Relaxed surfaces of BeFeIr2 (Fm-3m)

Miller indices refer to the conventional cell with roughly a = 5.7 Å. A slab's termination, or an adsorbate's site, needn't be the most stable one. Unless it was free, the lattice is the bulk crystal's, which may come from another functional.

A (110) slab (5 Be, 5 Fe and 10 Ir atoms, net moment 21 μB), relaxed in r2SCAN:
20
Lattice="4.1104 0 0 0 5.813 0 0 0 22.5409" pbc="T T F"
Fe 0 2.907 7.053
Be 0 0 7.25
Ir 2.055 1.415 7.243
Ir 2.055 4.398 7.243
Fe 2.055 0 9.239
Ir 0 1.478 9.212
Be 2.055 2.907 9.163
Ir 0 4.335 9.212
Be 0 0 11.27
Ir 2.055 1.464 11.27
Fe 0 2.907 11.27
Ir 2.055 4.349 11.27
Fe 2.055 0 13.302
Ir 0 1.478 13.329
Ir 0 4.335 13.329
Be 2.055 2.907 13.378
Be 0 0 15.291
Ir 2.055 1.415 15.298
Ir 2.055 4.398 15.298
Fe 0 2.907 15.488

A (110) slab with N added as an adsorbate (10 Be, 10 Fe, 20 Ir and 1 N atoms, net moment 41 μB), relaxed in r2SCAN with the first 24 atoms held:
41
Lattice="4.1104 5.813 0 -4.1104 5.813 0 0 0 22.5409" pbc="T T F"
Fe 0 2.907 5.803
Fe 0 8.72 5.803
Be 0 0 6
Ir -2.055 4.398 5.993
Ir 2.055 4.398 5.993
Be 0 5.813 6
Ir -2.055 7.228 5.993
Ir 2.055 7.228 5.993
Be -2.055 2.907 7.913
Be 2.055 2.907 7.913
Ir 0 1.478 7.962
Ir 0 4.335 7.962
Fe -2.055 5.813 7.989
Fe 2.055 5.813 7.989
Ir 0 7.291 7.962
Ir 0 10.148 7.962
Be 0 0 10.02
Fe 0 2.907 10.02
Ir -2.055 4.349 10.02
Ir 2.055 4.349 10.02
Be 0 5.813 10.02
Ir -2.055 7.277 10.02
Ir 2.055 7.277 10.02
Fe 0 8.72 10.02
Ir 0 1.485 12.012
Ir 0 4.333 12.071
Fe -2.059 5.804 12.052
Fe 2.059 5.804 12.052
Ir 0 7.268 12.119
Be -2.041 8.694 12.122
Be 2.041 8.694 12.122
Ir 0 10.141 12.087
Ir -2.077 4.352 14.028
Ir 2.077 4.352 14.028
Be 0 5.813 14.01
Ir -2.194 7.207 14.062
Ir 2.194 7.207 14.062
Fe 0 8.644 14.235
Be 0 11.401 14.285
Fe 0 3.113 14.368
N 0 1.358 14.863

A (110) slab with N added as an adsorbate (10 Be, 10 Fe, 20 Ir and 1 N atoms, net moment 41.6 μB), relaxed in r2SCAN with the first 24 atoms held:
41
Lattice="4.1104 5.813 0 -4.1104 5.813 0 0 0 22.5409" pbc="T T F"
Fe 0 2.907 5.803
Fe 0 8.72 5.803
Be 0 0 6
Ir -2.055 4.398 5.993
Ir 2.055 4.398 5.993
Be 0 5.813 6
Ir -2.055 7.228 5.993
Ir 2.055 7.228 5.993
Be -2.055 2.907 7.913
Be 2.055 2.907 7.913
Ir 0 1.478 7.962
Ir 0 4.335 7.962
Fe -2.055 5.813 7.989
Fe 2.055 5.813 7.989
Ir 0 7.291 7.962
Ir 0 10.148 7.962
Be 0 0 10.02
Fe 0 2.907 10.02
Ir -2.055 4.349 10.02
Ir 2.055 4.349 10.02
Be 0 5.813 10.02
Ir -2.055 7.277 10.02
Ir 2.055 7.277 10.02
Fe 0 8.72 10.02
Be -2.055 2.907 12.027
Fe 2.055 5.773 12.033
Fe -2.055 5.853 12.033
Ir -0.03 1.482 12.102
Be 2.055 2.907 12.112
Ir -0.03 4.331 12.102
Ir 0.03 7.295 12.102
Ir 0.03 10.144 12.102
Be 0 0 14.013
Ir 2.055 4.343 14.038
Be 0 5.813 14.013
Ir -2.055 7.283 14.038
Ir -2.055 4.489 14.091
Ir 2.055 7.137 14.091
Fe -0.007 2.907 14.326
Fe 0.007 8.72 14.326
N -2.055 2.907 15.153

A (110) slab with O added as an adsorbate (10 Be, 10 Fe, 20 Ir and 1 O atoms, net moment 41.4 μB), relaxed in r2SCAN with the first 24 atoms held:
41
Lattice="4.1104 5.813 0 -4.1104 5.813 0 0 0 22.5409" pbc="T T F"
Fe 0 2.907 5.803
Fe 0 8.72 5.803
Be 0 0 6
Ir -2.055 4.398 5.993
Ir 2.055 4.398 5.993
Be 0 5.813 6
Ir -2.055 7.228 5.993
Ir 2.055 7.228 5.993
Be -2.055 2.907 7.913
Be 2.055 2.907 7.913
Ir 0 1.478 7.962
Ir 0 4.335 7.962
Fe -2.055 5.813 7.989
Fe 2.055 5.813 7.989
Ir 0 7.291 7.962
Ir 0 10.148 7.962
Be 0 0 10.02
Fe 0 2.907 10.02
Ir -2.055 4.349 10.02
Ir 2.055 4.349 10.02
Be 0 5.813 10.02
Ir -2.055 7.277 10.02
Ir 2.055 7.277 10.02
Fe 0 8.72 10.02
Fe -2.032 5.813 12.041
Ir 0.018 1.46 12.092
Be -2.045 2.914 12.099
Ir -0.013 4.327 12.075
Fe 2.053 5.813 12.057
Ir -0.013 7.3 12.075
Be -2.045 8.712 12.099
Ir 0.018 10.166 12.092
Ir 2.049 4.338 14.016
Be 0.119 5.813 14.005
Ir 2.049 7.288 14.016
Ir -1.999 4.395 14.097
Ir -1.999 7.231 14.097
Fe -0.003 2.91 14.216
Fe -0.003 8.716 14.216
Be 3.865 5.813 14.284
O -3.062 5.813 15.115

A (110) slab with O added as an adsorbate (10 Be, 10 Fe, 20 Ir and 1 O atoms, net moment 42.3 μB), relaxed in r2SCAN with the first 24 atoms held:
41
Lattice="4.1104 5.813 0 -4.1104 5.813 0 0 0 22.5409" pbc="T T F"
Fe 0 2.907 5.803
Fe 0 8.72 5.803
Be 0 0 6
Ir -2.055 4.398 5.993
Ir 2.055 4.398 5.993
Be 0 5.813 6
Ir -2.055 7.228 5.993
Ir 2.055 7.228 5.993
Be -2.055 2.907 7.913
Be 2.055 2.907 7.913
Ir 0 1.478 7.962
Ir 0 4.335 7.962
Fe -2.055 5.813 7.989
Fe 2.055 5.813 7.989
Ir 0 7.291 7.962
Ir 0 10.148 7.962
Be 0 0 10.02
Fe 0 2.907 10.02
Ir -2.055 4.349 10.02
Ir 2.055 4.349 10.02
Be 0 5.813 10.02
Ir -2.055 7.277 10.02
Ir 2.055 7.277 10.02
Fe 0 8.72 10.02
Ir -0.003 1.487 12.048
Fe 2.053 5.805 12.046
Ir -0.004 4.329 12.072
Fe -2.059 5.804 12.052
Ir -0.006 7.286 12.103
Be -2.041 8.7 12.127
Be 2.042 8.709 12.107
Ir -0.007 10.159 12.092
Ir -2.068 4.344 14.029
Ir 2.037 4.381 14.039
Be -0.034 5.811 14.004
Ir 2.022 7.222 14.03
Ir -2.072 7.205 14.052
Fe -0.028 8.701 14.237
Fe -0.013 2.941 14.273
Be -0.015 11.517 14.31
O 0.125 1.212 15.125

A (110) slab (10 Be, 10 Fe and 20 Ir atoms, net moment 42 μB), relaxed in r2SCAN with the first 24 atoms held:
40
Lattice="4.1104 5.813 0 -4.1104 5.813 0 0 0 22.5409" pbc="T T F"
Fe 0 2.907 5.803
Fe 0 8.72 5.803
Be 0 0 6
Ir -2.055 4.398 5.993
Ir 2.055 4.398 5.993
Be 0 5.813 6
Ir -2.055 7.228 5.993
Ir 2.055 7.228 5.993
Be -2.055 2.907 7.913
Be 2.055 2.907 7.913
Ir 0 1.478 7.962
Ir 0 4.335 7.962
Fe -2.055 5.813 7.989
Fe 2.055 5.813 7.989
Ir 0 7.291 7.962
Ir 0 10.148 7.962
Be 0 0 10.02
Fe 0 2.907 10.02
Ir -2.055 4.349 10.02
Ir 2.055 4.349 10.02
Be 0 5.813 10.02
Ir -2.055 7.277 10.02
Ir 2.055 7.277 10.02
Fe 0 8.72 10.02
Ir 0.001 1.479 12.079
Be -2.055 2.907 12.128
Be 2.056 2.907 12.128
Ir 0.001 4.335 12.08
Fe -2.055 5.813 12.052
Fe 2.056 5.813 12.052
Ir 0.001 7.291 12.08
Ir 0.001 10.147 12.08
Be -4.109 5.813 14.036
Be 0.001 5.812 14.039
Ir -2.054 7.227 14.05
Ir 2.056 7.227 14.049
Ir -2.054 4.4 14.051
Ir 2.056 4.4 14.051
Fe 0.001 2.907 14.238
Fe 0.001 8.719 14.238
